Relaxed surfaces of HgCrO4 (Cmcm)

Miller indices refer to the conventional cell with roughly a = 5.7 Å, b = 8.8 Å, c = 7.1 Å. A slab's termination, or an adsorbate's site, needn't be the most stable one. Unless it was free, the lattice is the bulk crystal's, which may come from another functional.

A (112) slab (6 Cr, 6 Hg and 24 O atoms), relaxed in r2SCAN with the first 19 atoms held:
36
Lattice="5.2533 0 0 -0.9962 11.9667 0 0 0 23.5273" pbc="T T F"
O -0.403 10.772 5.499
O 2.732 11.695 6.679
Cr 4.234 11.144 6.89
O 4.741 5.74 7.082
O 3.931 3.119 7.161
Hg 2.473 1.655 7.467
Hg 4.392 7.711 7.523
O 0.851 0.394 7.651
O 4.169 9.717 7.903
Cr 4.741 4.317 7.993
O 1.02 3.834 8.303
O 2.35 6.986 8.754
O 4.035 4.58 9.409
O 0.025 7.883 9.743
O 2.729 1.68 9.907
Cr 1.582 7.377 10.119
O 0.911 11.106 10.139
Hg 2.129 3.855 10.514
Hg 4.257 9.838 10.514
Cr 2.744 0.312 10.87
O 2.375 8.565 10.89
O 3.343 11.787 11.045
O 1.528 5.986 11.077
O 0.296 3.045 11.587
O 2.136 0.619 12.33
O 3.322 3.851 12.695
Cr 4.845 3.353 12.999
O 4.343 9.951 13.051
O 3.462 7.294 13.343
Hg 4.157 11.953 13.409
Hg 1.837 6.04 13.512
O 0.416 4.547 13.82
O 4.836 1.934 13.918
Cr 4.33 8.529 14.076
O 0.591 8.002 14.258
O 3.738 8.902 15.479

A (112) slab with H2O added as an adsorbate (12 Cr, 2 H, 12 Hg and 49 O atoms), relaxed in r2SCAN with the first 38 atoms held:
75
Lattice="10.5066 0 0 -0.9962 11.9667 0 0 0 23.5273" pbc="T T F"
O -0.403 10.772 5.499
O 4.851 10.772 5.499
O 2.732 11.695 6.679
O 7.985 11.695 6.679
Cr 4.234 11.144 6.89
Cr 9.487 11.144 6.89
O 4.741 5.74 7.082
O 9.994 5.74 7.082
O 3.931 3.119 7.161
O 9.184 3.119 7.161
Hg 2.473 1.655 7.467
Hg 7.727 1.655 7.467
Hg 4.392 7.711 7.523
Hg 9.645 7.711 7.523
O 0.851 0.394 7.651
O 6.105 0.394 7.651
O 4.169 9.717 7.903
O 9.423 9.717 7.903
Cr 4.741 4.317 7.993
Cr 9.994 4.317 7.993
O 1.02 3.834 8.303
O 6.273 3.834 8.303
O 2.35 6.986 8.754
O 7.604 6.986 8.754
O 4.035 4.58 9.409
O 9.289 4.58 9.409
O 0.025 7.883 9.743
O 5.279 7.883 9.743
O 2.729 1.68 9.907
O 7.983 1.68 9.907
Cr 1.582 7.377 10.119
Cr 6.835 7.377 10.119
O 0.911 11.106 10.139
O 6.164 11.106 10.139
Hg 2.129 3.855 10.514
Hg 7.382 3.855 10.514
Hg 4.257 9.838 10.514
Hg 9.51 9.838 10.514
O 2.388 8.579 10.849
Cr 2.732 0.316 10.879
Cr 8.007 0.311 10.862
O 7.632 8.569 10.884
O 8.606 11.791 11.022
O 1.572 5.984 11.092
O 6.78 5.992 11.083
O 3.328 11.784 11.078
O 0.286 3.035 11.553
O 5.498 3.107 11.597
O 2.101 0.625 12.326
O 7.417 0.627 12.332
O 8.538 3.88 12.644
O 3.307 3.956 12.761
Cr 4.826 3.393 13.025
Cr 10.071 3.372 12.959
O 4.524 9.991 13.026
O 3.845 7.299 13.139
O 9.407 9.998 13.113
O 0.744 8.046 13.167
O 8.729 7.298 13.306
Hg 5.217 0.016 13.384
Hg 10.328 0.036 13.433
Hg 2.038 6.036 13.424
Hg 7.125 6.016 13.501
O 0.377 4.551 13.741
Cr -0.687 8.458 13.783
O 4.791 1.95 13.9
O 10.057 1.973 13.927
O 5.699 4.537 13.862
Cr 4.542 8.527 13.986
O 6.067 8.088 14.292
O -0.552 8.492 15.362
O 3.758 8.744 15.355
O 1.852 6.763 15.704
H 1.004 7.236 15.76
H 2.523 7.474 15.757

A (112) slab with H2O added as an adsorbate (12 Cr, 2 H, 12 Hg and 49 O atoms), relaxed in r2SCAN with the first 38 atoms held:
75
Lattice="10.5066 0 0 -0.9962 11.9667 0 0 0 23.5273" pbc="T T F"
O -0.403 10.772 5.499
O 4.851 10.772 5.499
O 2.732 11.695 6.679
O 7.985 11.695 6.679
Cr 4.234 11.144 6.89
Cr 9.487 11.144 6.89
O 4.741 5.74 7.082
O 9.994 5.74 7.082
O 3.931 3.119 7.161
O 9.184 3.119 7.161
Hg 2.473 1.655 7.467
Hg 7.727 1.655 7.467
Hg 4.392 7.711 7.523
Hg 9.645 7.711 7.523
O 0.851 0.394 7.651
O 6.105 0.394 7.651
O 4.169 9.717 7.903
O 9.423 9.717 7.903
Cr 4.741 4.317 7.993
Cr 9.994 4.317 7.993
O 1.02 3.834 8.303
O 6.273 3.834 8.303
O 2.35 6.986 8.754
O 7.604 6.986 8.754
O 4.035 4.58 9.409
O 9.289 4.58 9.409
O 0.025 7.883 9.743
O 5.279 7.883 9.743
O 2.729 1.68 9.907
O 7.983 1.68 9.907
Cr 1.582 7.377 10.119
Cr 6.835 7.377 10.119
O 0.911 11.106 10.139
O 6.164 11.106 10.139
Hg 2.129 3.855 10.514
Hg 7.382 3.855 10.514
Hg 4.257 9.838 10.514
Hg 9.51 9.838 10.514
Cr 2.731 0.318 10.872
Cr 7.987 0.314 10.88
O 2.371 8.567 10.897
O 7.631 8.566 10.89
O 1.524 5.987 11.075
O 6.785 5.989 11.079
O 3.32 11.771 11.096
O 8.582 11.773 11.087
O 0.298 3.047 11.596
O 5.559 3.04 11.575
O 2.088 0.643 12.309
O 7.351 0.622 12.323
O 3.334 3.88 12.677
O 8.589 3.892 12.701
Cr 4.856 3.359 12.989
Cr 10.103 3.364 13.006
O 4.441 9.876 13.025
O -0.794 9.964 13.077
O 3.545 7.238 13.305
O 8.773 7.305 13.329
Hg 10.43 0 13.44
Hg 4.079 11.911 13.435
Hg 1.906 5.995 13.496
Hg 7.143 6.029 13.497
O 0.442 4.543 13.828
O 5.701 4.543 13.807
H 1.506 10.446 13.814
O 10.058 1.946 13.925
O 4.822 1.952 13.901
Cr 4.397 8.478 14.046
Cr 9.656 8.519 14.073
O 0.671 7.991 14.242
O 5.901 7.951 14.302
O 1.92 10.925 14.544
H 2.243 10.214 15.121
O 3.733 8.888 15.42
O 9.068 8.873 15.48

A (112) slab with NH3 added as an adsorbate (12 Cr, 3 H, 12 Hg, 1 N and 48 O atoms), relaxed in r2SCAN with the first 38 atoms held:
76
Lattice="10.5066 0 0 -0.9962 11.9667 0 0 0 23.5273" pbc="T T F"
O -0.403 10.772 5.499
O 4.851 10.772 5.499
O 2.732 11.695 6.679
O 7.985 11.695 6.679
Cr 4.234 11.144 6.89
Cr 9.487 11.144 6.89
O 4.741 5.74 7.082
O 9.994 5.74 7.082
O 3.931 3.119 7.161
O 9.184 3.119 7.161
Hg 2.473 1.655 7.467
Hg 7.727 1.655 7.467
Hg 4.392 7.711 7.523
Hg 9.645 7.711 7.523
O 0.851 0.394 7.651
O 6.105 0.394 7.651
O 4.169 9.717 7.903
O 9.423 9.717 7.903
Cr 4.741 4.317 7.993
Cr 9.994 4.317 7.993
O 1.02 3.834 8.303
O 6.273 3.834 8.303
O 2.35 6.986 8.754
O 7.604 6.986 8.754
O 4.035 4.58 9.409
O 9.289 4.58 9.409
O 0.025 7.883 9.743
O 5.279 7.883 9.743
O 2.729 1.68 9.907
O 7.983 1.68 9.907
Cr 1.582 7.377 10.119
Cr 6.835 7.377 10.119
O 0.911 11.106 10.139
O 6.164 11.106 10.139
Hg 2.129 3.855 10.514
Hg 7.382 3.855 10.514
Hg 4.257 9.838 10.514
Hg 9.51 9.838 10.514
Cr 8.004 0.31 10.835
Cr 2.748 0.316 10.87
O 2.367 8.562 10.903
O 7.638 8.581 10.878
O 8.584 11.82 10.977
O 1.49 5.996 11.068
O 6.796 6.009 11.084
O 3.335 11.791 11.08
O 0.302 3.041 11.608
O 5.719 3.04 11.735
O 2.122 0.623 12.336
O 7.441 0.612 12.389
O 3.386 4.168 12.484
O 8.611 3.911 12.713
O 4.736 9.64 12.779
Cr 10.119 3.396 13.018
Cr 4.865 3.633 13.009
O 9.641 10.063 13.012
Hg 5.654 0.164 13.281
O 3.65 7.173 13.325
O 8.895 7.375 13.31
Hg 10.382 0.06 13.44
Hg 1.953 6.03 13.475
Hg 7.2 6.223 13.514
O 0.458 4.589 13.807
O 5.695 4.844 13.802
H 2.154 11.88 13.77
O 10.081 1.984 13.974
O 4.644 2.427 14.05
Cr 4.485 8.483 13.964
Cr 9.751 8.623 14.023
O 0.781 8.155 14.105
N 2.936 11.718 14.413
O 5.922 7.959 14.507
H 2.979 10.745 14.76
H 3.873 0.423 15.17
O 3.682 9.173 15.165
O 9.225 8.957 15.463

A (112) slab with NH3 added as an adsorbate (12 Cr, 3 H, 12 Hg, 1 N and 48 O atoms), relaxed in r2SCAN with the first 38 atoms held:
76
Lattice="10.5066 0 0 -0.9962 11.9667 0 0 0 23.5273" pbc="T T F"
O -0.403 10.772 5.499
O 4.851 10.772 5.499
O 2.732 11.695 6.679
O 7.985 11.695 6.679
Cr 4.234 11.144 6.89
Cr 9.487 11.144 6.89
O 4.741 5.74 7.082
O 9.994 5.74 7.082
O 3.931 3.119 7.161
O 9.184 3.119 7.161
Hg 2.473 1.655 7.467
Hg 7.727 1.655 7.467
Hg 4.392 7.711 7.523
Hg 9.645 7.711 7.523
O 0.851 0.394 7.651
O 6.105 0.394 7.651
O 4.169 9.717 7.903
O 9.423 9.717 7.903
Cr 4.741 4.317 7.993
Cr 9.994 4.317 7.993
O 1.02 3.834 8.303
O 6.273 3.834 8.303
O 2.35 6.986 8.754
O 7.604 6.986 8.754
O 4.035 4.58 9.409
O 9.289 4.58 9.409
O 0.025 7.883 9.743
O 5.279 7.883 9.743
O 2.729 1.68 9.907
O 7.983 1.68 9.907
Cr 1.582 7.377 10.119
Cr 6.835 7.377 10.119
O 0.911 11.106 10.139
O 6.164 11.106 10.139
Hg 2.129 3.855 10.514
Hg 7.382 3.855 10.514
Hg 4.257 9.838 10.514
Hg 9.51 9.838 10.514
O 2.343 8.597 10.843
Cr 2.739 0.314 10.876
Cr 8.02 0.309 10.851
O 7.636 8.557 10.894
O 8.623 11.798 10.977
O 6.774 5.989 11.071
O 3.333 11.773 11.075
O 1.571 6.012 11.173
O 0.315 3.096 11.601
O 5.528 3.066 11.584
O 2.117 0.63 12.322
O 7.464 0.628 12.33
O 8.477 3.836 12.634
O 3.319 3.902 12.709
O 4.054 7.442 12.856
Cr 10.01 3.319 12.993
Cr 4.848 3.396 12.999
O 9.542 9.939 12.997
O 4.674 10.085 13.001
Hg 2.027 6.142 13.24
O 8.95 7.199 13.27
Hg 5.275 0.07 13.396
Hg 7.226 6.018 13.444
Hg 9.337 11.924 13.391
O 5.677 4.595 13.802
Cr 4.715 8.548 13.843
O 9.981 1.873 13.897
O 4.831 1.985 13.935
O 0.227 4.443 13.881
Cr 9.722 8.502 13.983
O 0.785 8.134 14.054
O 6.246 8.09 14.144
O 3.892 8.589 15.213
N 2.468 6.127 15.352
O 9.19 8.775 15.435
H 2.92 7.032 15.547
H 3.082 5.364 15.613
H 1.592 6.053 15.854

A (112) slab (12 Cr, 12 Hg and 48 O atoms), relaxed in r2SCAN with the first 38 atoms held:
72
Lattice="10.5066 0 0 -0.9962 11.9667 0 0 0 23.5273" pbc="T T F"
O -0.403 10.772 5.499
O 4.851 10.772 5.499
O 2.732 11.695 6.679
O 7.985 11.695 6.679
Cr 4.234 11.144 6.89
Cr 9.487 11.144 6.89
O 4.741 5.74 7.082
O 9.994 5.74 7.082
O 3.931 3.119 7.161
O 9.184 3.119 7.161
Hg 2.473 1.655 7.467
Hg 7.727 1.655 7.467
Hg 4.392 7.711 7.523
Hg 9.645 7.711 7.523
O 0.851 0.394 7.651
O 6.105 0.394 7.651
O 4.169 9.717 7.903
O 9.423 9.717 7.903
Cr 4.741 4.317 7.993
Cr 9.994 4.317 7.993
O 1.02 3.834 8.303
O 6.273 3.834 8.303
O 2.35 6.986 8.754
O 7.604 6.986 8.754
O 4.035 4.58 9.409
O 9.289 4.58 9.409
O 0.025 7.883 9.743
O 5.279 7.883 9.743
O 2.729 1.68 9.907
O 7.983 1.68 9.907
Cr 1.582 7.377 10.119
Cr 6.835 7.377 10.119
O 0.911 11.106 10.139
O 6.164 11.106 10.139
Hg 2.129 3.855 10.514
Hg 7.382 3.855 10.514
Hg 4.257 9.838 10.514
Hg 9.51 9.838 10.514
Cr 2.744 0.312 10.87
Cr 7.998 0.312 10.87
O 2.376 8.565 10.89
O 7.629 8.565 10.89
O 3.343 11.786 11.046
O 8.597 11.786 11.044
O 1.529 5.985 11.076
O 6.782 5.986 11.077
O 0.295 3.049 11.587
O 5.548 3.05 11.589
O 2.136 0.619 12.33
O 7.391 0.618 12.33
O 3.32 3.848 12.7
O 8.575 3.854 12.698
Cr 4.845 3.353 13.001
Cr 10.099 3.356 13
O 4.346 9.95 13.049
O 9.59 9.956 13.049
O 3.472 7.288 13.338
O 8.707 7.298 13.342
Hg 4.159 11.952 13.409
Hg 9.408 11.957 13.409
Hg 1.846 6.036 13.511
Hg 7.087 6.04 13.518
O 5.667 4.548 13.825
O 0.417 4.551 13.82
O 4.841 1.932 13.918
O 10.092 1.937 13.919
Cr 4.33 8.529 14.076
Cr 9.585 8.53 14.071
O 0.594 8.003 14.234
O 5.844 8.008 14.27
O 3.725 8.901 15.473
O 9.009 8.9 15.48
